Relaxed structures from a DFT study of these cases:
- a single Mo adatom on hydroxylated α-Al2O3(0001), with 15.3 bridging OH per nm²
- a 2-atom Mo cluster on hydroxylated α-Al2O3(0001), with 15.3 bridging OH per nm²
- a 3-atom Mo cluster on hydroxylated α-Al2O3(0001), with 15.3 bridging OH per nm²
- a 4-atom Mo cluster on hydroxylated α-Al2O3(0001), with 15.3 bridging OH per nm²
- a 5-atom Mo cluster on hydroxylated α-Al2O3(0001), with 15.3 bridging OH per nm²
- a 6-atom Mo cluster on hydroxylated α-Al2O3(0001), with 15.3 bridging OH per nm²

They can include metastable forms and reference structures, such as a clean host or a free molecule. Learned potentials proposed many of the starting structures, and made any amorphous part.

A slab (Al49H21Mo4O84), relaxed in r2SCAN+rVV10 with the first 35 atoms held:
158
Lattice="12.5758 0 0 -6.2879 10.891 0 0 0 26" pbc="T T F"
Al 0.001 0 2
Al 8.085 1.556 2
Al 3.594 3.112 2
Al -0.897 4.668 2
Al 7.187 6.224 2
Al 2.696 7.78 2
Al -1.796 9.336 2
O 11.002 0.59 2.137
O 1.299 1.069 2.137
O 3.871 1.453 2.137
O 6.511 2.146 2.137
O 9.383 2.625 2.137
O -0.621 3.009 2.137
O 2.019 3.702 2.137
O 4.892 4.181 2.137
O 7.464 4.565 2.137
O -2.472 5.258 2.137
O 0.401 5.737 2.137
O 2.972 6.121 2.137
O 5.612 6.814 2.137
O -4.091 7.293 2.137
O -1.519 7.677 2.137
O 1.121 8.369 2.137
O 3.994 8.848 2.137
O 6.565 9.233 2.137
O -3.37 9.925 2.137
O -0.498 10.404 2.137
O 2.074 10.788 2.137
Al 5.39 1.038 3.002
Al 0.899 2.594 3.002
Al 8.984 4.149 3.002
Al 4.492 5.705 3.002
Al 0.001 7.261 3.002
Al -4.49 8.817 3.002
Al 3.594 10.373 3.002
Al 2.697 0.52 3.281
Al 10.781 2.076 3.281
Al 6.288 3.63 3.281
Al 1.797 5.187 3.281
Al -2.693 6.742 3.281
Al 5.39 8.299 3.279
Al 0.897 9.853 3.281
O 4.277 0.068 4.275
O 6.791 0.559 4.278
O 9.597 0.932 4.285
O -0.219 1.622 4.28
O 2.3 2.119 4.276
O 5.109 2.49 4.277
O 7.872 3.175 4.285
O 10.381 3.669 4.281
O 0.615 4.045 4.277
O 3.381 4.734 4.28
O 5.892 5.228 4.276
O 8.7 5.598 4.279
O -1.116 6.287 4.281
O 1.396 6.782 4.275
O 4.208 7.161 4.281
O 6.97 7.846 4.28
O -3.094 8.337 4.275
O -0.286 8.71 4.278
O 2.479 9.401 4.281
O 4.991 9.898 4.28
O -4.779 10.266 4.276
Al 0.002 0.003 5.146
Al 7.191 6.221 5.143
Al 2.687 7.774 5.15
Al 8.082 1.554 5.154
Al 3.6 3.113 5.157
Al -0.895 4.667 5.155
Al -1.798 9.336 5.15
Al 5.39 1.04 5.611
Al 0.906 2.602 5.61
Al 8.983 4.143 5.617
Al 4.488 5.703 5.612
Al -0.011 7.26 5.616
Al -4.488 8.818 5.605
Al 3.587 10.381 5.606
O 1.124 0.964 6.448
O -3.182 9.822 6.445
O 8.36 0.114 6.477
O 11.187 0.467 6.489
O 3.878 1.685 6.461
O 6.701 2.032 6.467
O 9.208 2.507 6.481
O -0.617 3.235 6.459
O 2.209 3.597 6.466
O 4.713 4.079 6.469
O 7.461 4.78 6.468
O -2.292 5.139 6.474
O 0.213 5.633 6.467
O 2.972 6.353 6.457
O 5.804 6.706 6.458
O 8.294 7.181 6.464
O -1.533 7.896 6.464
O 1.304 8.255 6.462
O 3.804 8.767 6.473
O 6.554 9.453 6.467
O -0.689 10.295 6.455
Al 5.376 8.295 7.338
Al 2.722 0.532 7.393
Al 10.804 2.076 7.381
Al 6.293 3.62 7.412
Al 1.8 5.192 7.395
Al -2.693 6.734 7.408
Al 0.866 9.838 7.384
Al 0.047 0.039 7.713
Al 8.07 1.561 7.722
Al 3.576 3.141 7.733
Al -0.92 4.689 7.729
Al 7.17 6.216 7.706
Al 2.678 7.807 7.728
Al -1.837 9.352 7.721
O 4.242 7.38 8.534
H 7.656 8.348 8.471
O -4.719 10.448 8.517
O 6.918 0.445 8.588
H 4.847 0.591 8.643
O 9.619 1.032 8.619
O -0.412 1.546 8.601
O 2.44 2.013 8.588
O 5.116 2.667 8.577
O 7.675 3.076 8.632
O 10.532 3.533 8.609
O 0.622 4.22 8.571
O 3.175 4.667 8.623
O 6.03 5.131 8.596
H 3.931 5.277 8.648
O 8.694 5.773 8.579
O -1.335 6.204 8.627
O 1.56 6.675 8.61
O 6.833 7.818 8.584
O -2.999 8.236 8.56
O -0.307 8.862 8.554
O 2.203 9.304 8.636
O -2.204 10.882 8.615
H 0.338 2.162 8.664
H 8.41 3.71 8.674
H -0.6 6.837 8.672
O 5.279 9.806 8.747
H 2.806 10.05 8.717
H 4.486 10.331 8.93
H -1.652 3.276 9.447
H 7.19 0.202 9.474
H 9.722 1.419 9.493
H 2.728 1.715 9.453
H 5.278 2.902 9.491
H 0.789 4.464 9.481
H 6.285 4.965 9.507
H 8.841 6.004 9.499
H 1.935 6.41 9.454
H 4.392 7.504 9.502
H -2.864 8.09 9.5
H -0.122 9.054 9.473
H -4.61 10.453 9.483
Mo 6.182 8.744 10.515
Mo 5.05 7.783 12.181
Mo -5.068 9.452 12.178
Mo 7.024 7.531 13.106

A slab (Al49H21Mo4O84), relaxed in r2SCAN+rVV10 with the first 35 atoms held:
158
Lattice="12.5758 0 0 -6.2879 10.891 0 0 0 26" pbc="T T F"
Al 0.001 0 2
Al 8.085 1.556 2
Al 3.594 3.112 2
Al -0.897 4.668 2
Al 7.187 6.224 2
Al 2.696 7.78 2
Al -1.796 9.336 2
O 11.002 0.59 2.137
O 1.299 1.069 2.137
O 3.871 1.453 2.137
O 6.511 2.146 2.137
O 9.383 2.625 2.137
O -0.621 3.009 2.137
O 2.019 3.702 2.137
O 4.892 4.181 2.137
O 7.464 4.565 2.137
O -2.472 5.258 2.137
O 0.401 5.737 2.137
O 2.972 6.121 2.137
O 5.612 6.814 2.137
O -4.091 7.293 2.137
O -1.519 7.677 2.137
O 1.121 8.369 2.137
O 3.994 8.848 2.137
O 6.565 9.233 2.137
O -3.37 9.925 2.137
O -0.498 10.404 2.137
O 2.074 10.788 2.137
Al 5.39 1.038 3.002
Al 0.899 2.594 3.002
Al 8.984 4.149 3.002
Al 4.492 5.705 3.002
Al 0.001 7.261 3.002
Al -4.49 8.817 3.002
Al 3.594 10.373 3.002
Al 2.697 0.52 3.281
Al 10.781 2.076 3.281
Al 6.288 3.631 3.282
Al 1.797 5.187 3.282
Al -2.693 6.742 3.281
Al 5.39 8.299 3.28
Al 0.897 9.853 3.281
O 4.277 0.068 4.275
O 6.791 0.558 4.278
O 9.597 0.932 4.285
O -0.218 1.621 4.28
O 2.3 2.118 4.277
O 5.109 2.49 4.278
O 7.872 3.175 4.285
O 10.381 3.669 4.281
O 0.615 4.045 4.278
O 3.38 4.735 4.281
O 5.892 5.229 4.278
O 8.7 5.598 4.279
O -1.116 6.286 4.281
O 1.396 6.781 4.275
O 4.208 7.161 4.282
O 6.97 7.846 4.279
O -3.094 8.337 4.275
O -0.286 8.71 4.278
O 2.478 9.401 4.281
O 4.992 9.897 4.28
O -4.778 10.266 4.276
Al 0.002 0.002 5.146
Al 7.192 6.222 5.143
Al -1.798 9.335 5.149
Al 8.082 1.553 5.154
Al 3.599 3.114 5.157
Al -0.896 4.666 5.155
Al 2.687 7.775 5.15
Al 5.388 1.04 5.61
Al 0.906 2.601 5.611
Al 8.983 4.143 5.617
Al 4.489 5.705 5.614
Al -0.011 7.259 5.616
Al -4.487 8.818 5.605
Al 3.587 10.381 5.606
O 1.123 0.963 6.449
O -3.181 9.824 6.443
O 8.36 0.113 6.476
O 11.188 0.468 6.485
O 3.878 1.686 6.462
O 6.7 2.031 6.467
O 9.207 2.506 6.48
O -0.617 3.234 6.46
O 2.208 3.598 6.467
O 4.713 4.079 6.469
O 7.46 4.779 6.467
O -2.293 5.138 6.474
O 0.213 5.632 6.468
O 2.971 6.353 6.459
O 5.804 6.71 6.464
O 8.292 7.181 6.464
O -1.534 7.896 6.464
O 1.303 8.255 6.462
O 3.803 8.765 6.473
O 6.558 9.45 6.465
O -0.689 10.295 6.455
Al 5.374 8.302 7.346
Al 2.722 0.532 7.394
Al 10.804 2.074 7.381
Al 6.292 3.619 7.41
Al 1.8 5.193 7.396
Al -2.694 6.732 7.409
Al 0.866 9.837 7.383
Al 0.046 0.035 7.713
Al 8.069 1.561 7.721
Al 3.576 3.142 7.734
Al -0.92 4.688 7.73
Al 7.169 6.212 7.704
Al 2.678 7.807 7.728
Al -1.837 9.352 7.72
O 4.24 7.378 8.541
H 7.668 8.336 8.476
O -4.719 10.451 8.519
O 6.917 0.445 8.587
H 4.847 0.591 8.644
O 9.616 1.03 8.616
O -0.416 1.54 8.606
O 2.439 2.014 8.588
O 5.116 2.665 8.575
O 7.674 3.076 8.631
O 10.531 3.531 8.608
O 0.621 4.219 8.572
O 3.175 4.667 8.625
O 6.028 5.128 8.594
H 3.93 5.279 8.649
O 8.692 5.771 8.581
O -1.336 6.203 8.627
O 1.559 6.676 8.611
O 6.842 7.811 8.601
O -3.004 8.238 8.551
O -0.307 8.862 8.554
O 2.205 9.307 8.636
O -2.204 10.88 8.616
H 0.335 2.156 8.668
H 8.409 3.71 8.675
H -0.602 6.838 8.672
O 5.285 9.787 8.721
H 2.8 10.061 8.708
H 4.482 10.288 8.914
H -1.655 3.276 9.448
H 7.19 0.201 9.474
H 9.722 1.416 9.49
H 2.722 1.718 9.456
H 5.281 2.899 9.489
H 0.788 4.46 9.483
H 6.296 4.966 9.502
H 8.819 6.022 9.499
H 1.931 6.411 9.456
H 4.387 7.516 9.506
H -2.911 8.106 9.499
H -0.121 9.051 9.472
H -4.607 10.448 9.485
Mo 6.251 8.673 10.533
Mo 5.184 7.611 12.179
Mo -4.896 9.232 12.171
Mo 5.901 9.257 13.434

A slab (Al49H21Mo4O84), relaxed in r2SCAN+rVV10 with the first 35 atoms held:
158
Lattice="12.5758 0 0 -6.2879 10.891 0 0 0 26" pbc="T T F"
Al 0.001 0 2
Al 8.085 1.556 2
Al 3.594 3.112 2
Al -0.897 4.668 2
Al 7.187 6.224 2
Al 2.696 7.78 2
Al -1.796 9.336 2
O 11.002 0.59 2.137
O 1.299 1.069 2.137
O 3.871 1.453 2.137
O 6.511 2.146 2.137
O 9.383 2.625 2.137
O -0.621 3.009 2.137
O 2.019 3.702 2.137
O 4.892 4.181 2.137
O 7.464 4.565 2.137
O -2.472 5.258 2.137
O 0.401 5.737 2.137
O 2.972 6.121 2.137
O 5.612 6.814 2.137
O -4.091 7.293 2.137
O -1.519 7.677 2.137
O 1.121 8.369 2.137
O 3.994 8.848 2.137
O 6.565 9.233 2.137
O -3.37 9.925 2.137
O -0.498 10.404 2.137
O 2.074 10.788 2.137
Al 5.39 1.038 3.002
Al 0.899 2.594 3.002
Al 8.984 4.149 3.002
Al 4.492 5.705 3.002
Al 0.001 7.261 3.002
Al -4.49 8.817 3.002
Al 3.594 10.373 3.002
Al 2.696 0.519 3.284
Al 10.78 2.076 3.283
Al 6.289 3.628 3.282
Al 1.796 5.185 3.281
Al -2.692 6.742 3.281
Al 5.391 8.301 3.277
Al 0.897 9.855 3.28
O 4.277 0.062 4.283
O 6.788 0.559 4.279
O 9.595 0.934 4.28
O -0.214 1.622 4.281
O 2.298 2.115 4.283
O 5.104 2.488 4.28
O 7.866 3.179 4.282
O 10.381 3.67 4.279
O 0.617 4.043 4.282
O 3.376 4.731 4.28
O 5.886 5.229 4.282
O 8.699 5.602 4.279
O -1.113 6.286 4.281
O 1.401 6.78 4.276
O 4.207 7.155 4.275
O 6.972 7.845 4.278
O -3.091 8.336 4.281
O -0.283 8.709 4.278
O 2.477 9.405 4.27
O 4.995 9.896 4.277
O -4.772 10.267 4.279
Al 7.19 6.225 5.141
Al 2.694 7.786 5.129
Al 0.004 0.003 5.154
Al 8.081 1.557 5.16
Al 3.595 3.109 5.154
Al -0.897 4.663 5.157
Al -1.789 9.329 5.159
Al 5.388 1.027 5.616
Al 0.895 2.59 5.62
Al 8.979 4.149 5.618
Al 4.49 5.701 5.6
Al -0.004 7.254 5.615
Al -4.48 8.816 5.606
Al 3.587 10.391 5.607
O 3.796 8.747 6.437
O 8.36 0.118 6.47
O 11.192 0.482 6.461
O 1.117 0.957 6.471
O 3.863 1.66 6.468
O 6.688 2.03 6.468
O 9.192 2.519 6.468
O -0.621 3.231 6.47
O 2.202 3.583 6.491
O 4.686 4.07 6.467
O 7.443 4.793 6.456
O -2.289 5.144 6.468
O 0.219 5.625 6.465
O 2.977 6.323 6.467
O 5.793 6.738 6.465
O 8.296 7.189 6.477
O -1.519 7.892 6.468
O 1.309 8.259 6.453
O 6.579 9.456 6.458
O -3.18 9.801 6.47
O -0.678 10.289 6.471
Al 5.385 8.361 7.333
Al 2.696 0.485 7.405
Al 10.778 2.075 7.404
Al 6.271 3.621 7.395
Al 1.793 5.176 7.408
Al -2.684 6.73 7.413
Al 0.908 9.853 7.404
Al -0.017 0.036 7.738
Al 8.06 1.59 7.739
Al 3.555 3.061 7.726
Al -0.912 4.68 7.731
Al 7.186 6.231 7.697
Al 2.658 7.78 7.675
Al -1.803 9.339 7.736
O 5.927 5.186 8.517
H 4.646 6.502 8.496
O 6.948 0.434 8.607
O 9.601 1.107 8.57
O -0.428 1.543 8.633
O 2.43 1.957 8.619
O 5.108 2.666 8.581
O 7.631 3.121 8.608
O -2.049 3.559 8.602
O 0.632 4.222 8.595
H 4.086 4.979 8.638
O 8.694 5.75 8.564
O -1.315 6.201 8.626
O 1.574 6.652 8.583
O 4.241 7.389 8.552
O -2.944 8.214 8.609
H 7.557 8.384 8.643
O -0.254 8.868 8.566
O 2.319 9.281 8.64
O 5.127 9.781 8.553
H 3.058 9.916 8.632
O -4.774 10.403 8.569
O -2.216 10.856 8.63
H 4.819 0.586 8.674
H 0.317 2.165 8.689
H 8.367 3.751 8.673
O 3.2 4.581 8.707
H -0.567 6.82 8.661
O 6.809 7.75 8.694
H 7.27 0.197 9.48
H 9.791 1.293 9.489
H 2.786 1.702 9.474
H 5.267 2.938 9.492
H -1.722 3.307 9.469
H 0.748 4.537 9.496
H 6.053 5.084 9.496
H 8.791 5.913 9.506
H 1.877 6.464 9.501
H -2.627 7.945 9.475
H -0.082 9.05 9.49
H 5.345 9.511 9.469
H -4.626 10.623 9.491
Mo 4.054 7.478 10.759
Mo 6.304 7.554 10.962
Mo 3.522 5.311 11.182
Mo 5.634 5.596 11.907

A slab (Al49H21Mo4O84, net moment 2 μB), relaxed in r2SCAN+rVV10 with the first 35 atoms held:
158
Lattice="12.5758 0 0 -6.2879 10.891 0 0 0 26" pbc="T T F"
Al 0.001 0 2
Al 8.085 1.556 2
Al 3.594 3.112 2
Al -0.897 4.668 2
Al 7.187 6.224 2
Al 2.696 7.78 2
Al -1.796 9.336 2
O 11.002 0.59 2.137
O 1.299 1.069 2.137
O 3.871 1.453 2.137
O 6.511 2.146 2.137
O 9.383 2.625 2.137
O -0.621 3.009 2.137
O 2.019 3.702 2.137
O 4.892 4.181 2.137
O 7.464 4.565 2.137
O -2.472 5.258 2.137
O 0.401 5.737 2.137
O 2.972 6.121 2.137
O 5.612 6.814 2.137
O -4.091 7.293 2.137
O -1.519 7.677 2.137
O 1.121 8.369 2.137
O 3.994 8.848 2.137
O 6.565 9.233 2.137
O -3.37 9.925 2.137
O -0.498 10.404 2.137
O 2.074 10.788 2.137
Al 5.39 1.038 3.002
Al 0.899 2.594 3.002
Al 8.984 4.149 3.002
Al 4.492 5.705 3.002
Al 0.001 7.261 3.002
Al -4.49 8.817 3.002
Al 3.594 10.373 3.002
Al 2.697 0.52 3.277
Al 10.779 2.076 3.28
Al 6.289 3.632 3.283
Al 1.798 5.188 3.283
Al -2.694 6.741 3.281
Al 5.389 8.296 3.281
Al 0.9 9.853 3.282
O 4.279 0.065 4.279
O 6.79 0.558 4.281
O 9.598 0.933 4.282
O -0.218 1.621 4.275
O 2.299 2.114 4.275
O 5.106 2.488 4.279
O 7.869 3.178 4.281
O 10.382 3.67 4.279
O 0.61 4.043 4.279
O 3.38 4.737 4.276
O 5.892 5.229 4.282
O 8.699 5.598 4.279
O -1.114 6.289 4.282
O 1.399 6.782 4.281
O 4.21 7.158 4.283
O 6.971 7.842 4.279
O -3.093 8.336 4.276
O -0.282 8.713 4.28
O 2.479 9.401 4.284
O 4.989 9.897 4.277
O -4.773 10.266 4.274
Al 3.594 3.119 5.149
Al -1.794 9.331 5.145
Al -6.287 10.889 5.127
Al 8.086 1.557 5.153
Al -0.902 4.667 5.157
Al 7.189 6.22 5.158
Al 2.697 7.777 5.159
Al 5.396 1.038 5.611
Al 0.896 2.605 5.605
Al 8.979 4.154 5.615
Al 4.493 5.708 5.621
Al 0 7.257 5.618
Al -4.494 8.805 5.603
Al 3.587 10.371 5.616
O 1.102 0.961 6.446
O 2.212 3.6 6.441
O 6.548 9.447 6.442
O -3.175 9.82 6.447
O 8.363 0.123 6.472
O 11.182 0.488 6.479
O 3.872 1.67 6.462
O 6.697 2.033 6.468
O 9.195 2.522 6.468
O -0.626 3.215 6.473
O 4.711 4.07 6.466
O 7.461 4.786 6.471
O -2.287 5.141 6.471
O 0.214 5.62 6.467
O 2.974 6.346 6.471
O 5.798 6.706 6.486
O 8.299 7.178 6.46
O -1.522 7.898 6.464
O 1.304 8.259 6.469
O 3.805 8.746 6.473
O -0.684 10.303 6.479
Al 2.703 0.53 7.327
Al 10.759 2.078 7.387
Al 6.289 3.624 7.408
Al 1.803 5.179 7.399
Al -2.695 6.74 7.408
Al 5.371 8.292 7.413
Al 0.909 9.853 7.409
Al 8.057 1.571 7.724
Al 3.58 3.131 7.723
Al -0.912 4.692 7.733
Al 7.174 6.232 7.733
Al 2.662 7.792 7.735
Al -1.786 9.339 7.712
Al 6.275 10.881 7.67
H -4.58 9.419 8.434
O 2.426 1.988 8.523
O -4.721 10.389 8.498
O 6.932 0.446 8.611
O 9.607 1.12 8.599
H 0.349 2.201 8.557
O 5.112 2.64 8.562
O 7.668 3.093 8.628
O -2.022 3.541 8.617
O 0.629 4.186 8.552
O 3.163 4.639 8.625
O 6.039 5.106 8.614
O 8.71 5.771 8.583
O -1.332 6.207 8.624
O 1.532 6.657 8.6
O 4.195 7.345 8.605
O 6.797 7.789 8.562
O -2.968 8.259 8.558
O -0.267 8.877 8.572
O 2.271 9.319 8.632
O 5.162 9.797 8.607
H 4.771 0.596 8.75
O -0.349 1.519 8.66
H 8.409 3.72 8.653
H 3.913 5.253 8.69
H -0.587 6.827 8.683
H 3.024 9.93 8.681
O -2.242 10.837 8.674
H 7.272 0.187 9.47
H 9.651 1.487 9.485
H 2.248 2.105 9.485
H 5.222 2.814 9.498
H -1.678 3.349 9.495
H 0.816 4.261 9.492
H 6.374 4.819 9.467
H 8.912 5.986 9.494
H 1.85 6.384 9.463
H 4.294 7.65 9.51
H 6.828 7.972 9.512
H -2.872 8.124 9.507
H -0.118 9.071 9.497
H 5.457 9.627 9.522
Mo -3.896 10.866 10.47
Mo 0 0.905 10.88
Mo -4.974 9.982 12.1
Mo 1.531 1.66 12.183

A slab (Al49H21Mo4O84, net moment 2 μB), relaxed in r2SCAN+rVV10 with the first 35 atoms held:
158
Lattice="12.5758 0 0 -6.2879 10.891 0 0 0 26" pbc="T T F"
Al 0.001 0 2
Al 8.085 1.556 2
Al 3.594 3.112 2
Al -0.897 4.668 2
Al 7.187 6.224 2
Al 2.696 7.78 2
Al -1.796 9.336 2
O 11.002 0.59 2.137
O 1.299 1.069 2.137
O 3.871 1.453 2.137
O 6.511 2.146 2.137
O 9.383 2.625 2.137
O -0.621 3.009 2.137
O 2.019 3.702 2.137
O 4.892 4.181 2.137
O 7.464 4.565 2.137
O -2.472 5.258 2.137
O 0.401 5.737 2.137
O 2.972 6.121 2.137
O 5.612 6.814 2.137
O -4.091 7.293 2.137
O -1.519 7.677 2.137
O 1.121 8.369 2.137
O 3.994 8.848 2.137
O 6.565 9.233 2.137
O -3.37 9.925 2.137
O -0.498 10.404 2.137
O 2.074 10.788 2.137
Al 5.39 1.038 3.002
Al 0.899 2.594 3.002
Al 8.984 4.149 3.002
Al 4.492 5.705 3.002
Al 0.001 7.261 3.002
Al -4.49 8.817 3.002
Al 3.594 10.373 3.002
Al 2.694 0.517 3.281
Al 10.78 2.073 3.282
Al 6.291 3.631 3.277
Al 1.795 5.188 3.279
Al -2.693 6.744 3.282
Al 5.391 8.3 3.283
Al 0.898 9.853 3.282
O 4.276 0.065 4.28
O 6.788 0.558 4.274
O 9.598 0.932 4.28
O -0.217 1.62 4.284
O 2.292 2.115 4.275
O 5.105 2.491 4.274
O 7.873 3.177 4.277
O 10.384 3.67 4.279
O 0.614 4.044 4.28
O 3.374 4.734 4.275
O 5.891 5.227 4.278
O 8.701 5.601 4.276
O -1.114 6.291 4.279
O 1.4 6.781 4.279
O 4.204 7.154 4.284
O 6.972 7.847 4.28
O -3.091 8.342 4.283
O -0.283 8.711 4.279
O 2.48 9.4 4.285
O 4.992 9.891 4.283
O -4.774 10.269 4.282
Al 8.087 1.552 5.146
Al 3.588 3.11 5.129
Al 7.191 6.229 5.148
Al -0.895 4.67 5.152
Al 2.688 7.779 5.157
Al -1.792 9.336 5.16
Al -6.286 10.887 5.16
Al 5.386 1.028 5.607
Al 0.888 2.588 5.616
Al 8.996 4.147 5.606
Al 4.486 5.719 5.602
Al -0.004 7.269 5.614
Al -4.485 8.822 5.622
Al 3.591 10.366 5.622
O 3.857 1.677 6.445
O 6.705 2.047 6.437
O 8.357 0.118 6.468
O 11.184 0.472 6.474
O 1.109 0.964 6.473
O 9.199 2.521 6.475
O -0.624 3.232 6.471
O 2.197 3.598 6.47
O 4.693 4.089 6.453
O 7.475 4.785 6.455
O -2.285 5.148 6.462
O 0.206 5.632 6.46
O 2.964 6.324 6.479
O 5.804 6.698 6.463
O 8.311 7.184 6.463
O -1.517 7.904 6.47
O 1.307 8.255 6.471
O 3.813 8.724 6.476
O 6.569 9.454 6.471
O -3.184 9.823 6.486
O -0.683 10.293 6.462
Al 6.295 3.647 7.302
Al 2.678 0.52 7.417
Al 10.787 2.069 7.412
Al 1.752 5.178 7.382
Al -2.677 6.747 7.407
Al 5.407 8.285 7.395
Al 0.899 9.856 7.422
Al 12.541 0.008 7.738
Al 8.091 1.566 7.716
Al 3.582 3.114 7.677
Al -0.941 4.68 7.724
Al 7.214 6.24 7.723
Al 2.676 7.796 7.728
Al -1.806 9.355 7.737
H 5.325 1.696 8.498
O 5.168 2.663 8.503
O 4.101 0.019 8.568
O 6.911 0.49 8.552
O 9.611 1.095 8.572
O -0.43 1.534 8.632
O 2.469 2.025 8.604
O 7.649 3.084 8.648
O 10.511 3.555 8.606
O 0.602 4.22 8.589
O 6.132 5.072 8.609
H 3.739 5.431 8.59
O 8.738 5.757 8.553
O -1.307 6.209 8.622
O 1.553 6.654 8.604
H -0.554 6.823 8.65
O 4.221 7.242 8.58
O 6.762 7.743 8.617
O -2.941 8.226 8.612
O -0.271 8.892 8.588
O 2.27 9.307 8.627
O 5.126 9.747 8.603
O -4.79 10.459 8.609
H 0.323 2.146 8.683
H 8.392 3.715 8.709
O 3.182 4.632 8.657
H 7.506 8.364 8.697
H 3.004 9.939 8.692
H 5.39 5.56 8.987
H 4.109 0.189 9.52
H 6.922 0.438 9.516
H 9.747 1.289 9.499
H 2.759 1.87 9.524
H -1.739 3.306 9.474
H 0.674 4.56 9.484
H 8.833 5.907 9.495
H 1.841 6.474 9.505
H 4.339 7.438 9.518
H -2.615 7.942 9.469
H -0.07 9.112 9.499
H 5.455 9.489 9.468
H -4.689 10.762 9.514
Mo 6.037 3.361 10.427
Mo 3.555 4.034 10.911
Mo 5.08 2.396 12.09
Mo 5.012 4.931 12.204

A slab (Al49H21Mo4O84, net moment 2 μB), relaxed in PBEsol with the first 35 atoms held:
158
Lattice="12.5758 0 0 -6.2879 10.891 0 0 0 26" pbc="T T F"
Al 0.001 0 2
Al 8.085 1.556 2
Al 3.594 3.112 2
Al -0.897 4.668 2
Al 7.187 6.224 2
Al 2.696 7.78 2
Al -1.796 9.336 2
O 11.002 0.59 2.137
O 1.299 1.069 2.137
O 3.871 1.453 2.137
O 6.511 2.146 2.137
O 9.383 2.625 2.137
O -0.621 3.009 2.137
O 2.019 3.702 2.137
O 4.892 4.181 2.137
O 7.464 4.565 2.137
O -2.472 5.258 2.137
O 0.401 5.737 2.137
O 2.972 6.121 2.137
O 5.612 6.814 2.137
O -4.091 7.293 2.137
O -1.519 7.677 2.137
O 1.121 8.369 2.137
O 3.994 8.848 2.137
O 6.565 9.233 2.137
O -3.37 9.925 2.137
O -0.498 10.404 2.137
O 2.074 10.788 2.137
Al 5.39 1.038 3.002
Al 0.899 2.594 3.002
Al 8.984 4.149 3.002
Al 4.492 5.705 3.002
Al 0.001 7.261 3.002
Al -4.49 8.817 3.002
Al 3.594 10.373 3.002
Al 2.696 0.518 3.296
Al 10.78 2.076 3.295
Al 6.289 3.628 3.293
Al 1.796 5.185 3.292
Al -2.692 6.742 3.293
Al 5.391 8.302 3.289
Al 0.897 9.855 3.291
O 4.275 0.063 4.292
O 6.787 0.556 4.288
O 9.598 0.935 4.29
O -0.215 1.624 4.292
O 2.296 2.114 4.296
O 5.107 2.487 4.289
O 7.865 3.181 4.292
O 10.38 3.668 4.289
O 0.621 4.042 4.293
O 3.374 4.732 4.289
O 5.884 5.227 4.291
O 8.701 5.602 4.289
O -1.114 6.287 4.29
O 1.399 6.778 4.285
O 4.208 7.155 4.283
O 6.971 7.848 4.287
O -3.093 8.333 4.29
O -0.282 8.708 4.287
O 2.475 9.408 4.279
O 4.994 9.894 4.288
O -4.77 10.267 4.29
Al 2.692 7.786 5.139
Al 0.004 0.004 5.17
Al 8.081 1.556 5.173
Al 3.596 3.109 5.166
Al -0.898 4.662 5.171
Al 7.189 6.226 5.152
Al -1.79 9.328 5.172
Al 5.388 1.026 5.628
Al 0.896 2.59 5.634
Al 8.978 4.149 5.63
Al 4.489 5.702 5.612
Al -0.007 7.254 5.626
Al -4.48 8.815 5.619
Al 3.586 10.392 5.619
O 8.36 0.122 6.488
O 11.193 0.481 6.484
O 1.118 0.956 6.493
O 3.861 1.657 6.485
O 6.687 2.03 6.486
O 9.194 2.519 6.486
O -0.618 3.231 6.49
O 2.204 3.585 6.52
O 4.682 4.066 6.483
O 7.437 4.793 6.47
O -2.289 5.141 6.49
O 0.219 5.624 6.482
O 2.974 6.322 6.482
O 5.792 6.747 6.477
O 8.294 7.187 6.498
O -1.522 7.891 6.486
O 1.307 8.262 6.467
O 3.792 8.746 6.452
O 6.58 9.456 6.48
O -3.179 9.799 6.49
O -0.678 10.288 6.489
Al 2.695 0.479 7.429
Al 10.78 2.076 7.427
Al 6.268 3.618 7.417
Al 1.79 5.18 7.428
Al -2.686 6.726 7.438
Al 5.381 8.366 7.353
Al 0.908 9.855 7.423
Al 7.18 6.228 7.719
Al 2.649 7.781 7.698
Al -0.018 0.033 7.773
Al 8.058 1.597 7.766
Al 3.556 3.048 7.752
Al -0.909 4.681 7.761
Al -1.805 9.336 7.762
O 5.885 5.194 8.52
H 4.67 6.486 8.505
O 6.943 0.432 8.641
O 9.602 1.095 8.6
O 5.112 2.648 8.612
O 7.629 3.137 8.636
O -2.046 3.555 8.642
O 0.647 4.215 8.631
H 4.177 4.953 8.593
O 8.689 5.724 8.591
O 1.565 6.647 8.611
O 4.238 7.382 8.572
O -2.953 8.207 8.645
O -0.251 8.852 8.593
O 5.12 9.774 8.59
H 3.081 9.926 8.648
O -4.77 10.381 8.598
H 4.838 0.599 8.695
O -0.422 1.551 8.669
O 2.423 1.951 8.657
H 0.34 2.177 8.711
H 8.366 3.79 8.689
O -1.31 6.21 8.657
H -0.551 6.84 8.673
H 7.566 8.382 8.709
O 2.322 9.29 8.669
O -2.211 10.862 8.662
O 3.259 4.594 8.756
O 6.809 7.731 8.753
H 7.322 0.165 9.493
H 9.791 1.329 9.52
H 2.827 1.664 9.493
H 5.26 2.979 9.522
H -1.658 3.269 9.485
H 0.757 4.579 9.529
H 5.981 5.128 9.544
H 8.755 5.92 9.542
H 1.905 6.454 9.541
H -2.588 7.903 9.493
H -0.08 9.073 9.519
H 5.349 9.455 9.506
H -4.621 10.617 9.526
Mo 4.031 7.435 10.73
Mo 3.508 5.258 11.002
Mo 6.241 7.487 10.969
Mo 5.575 5.515 11.816
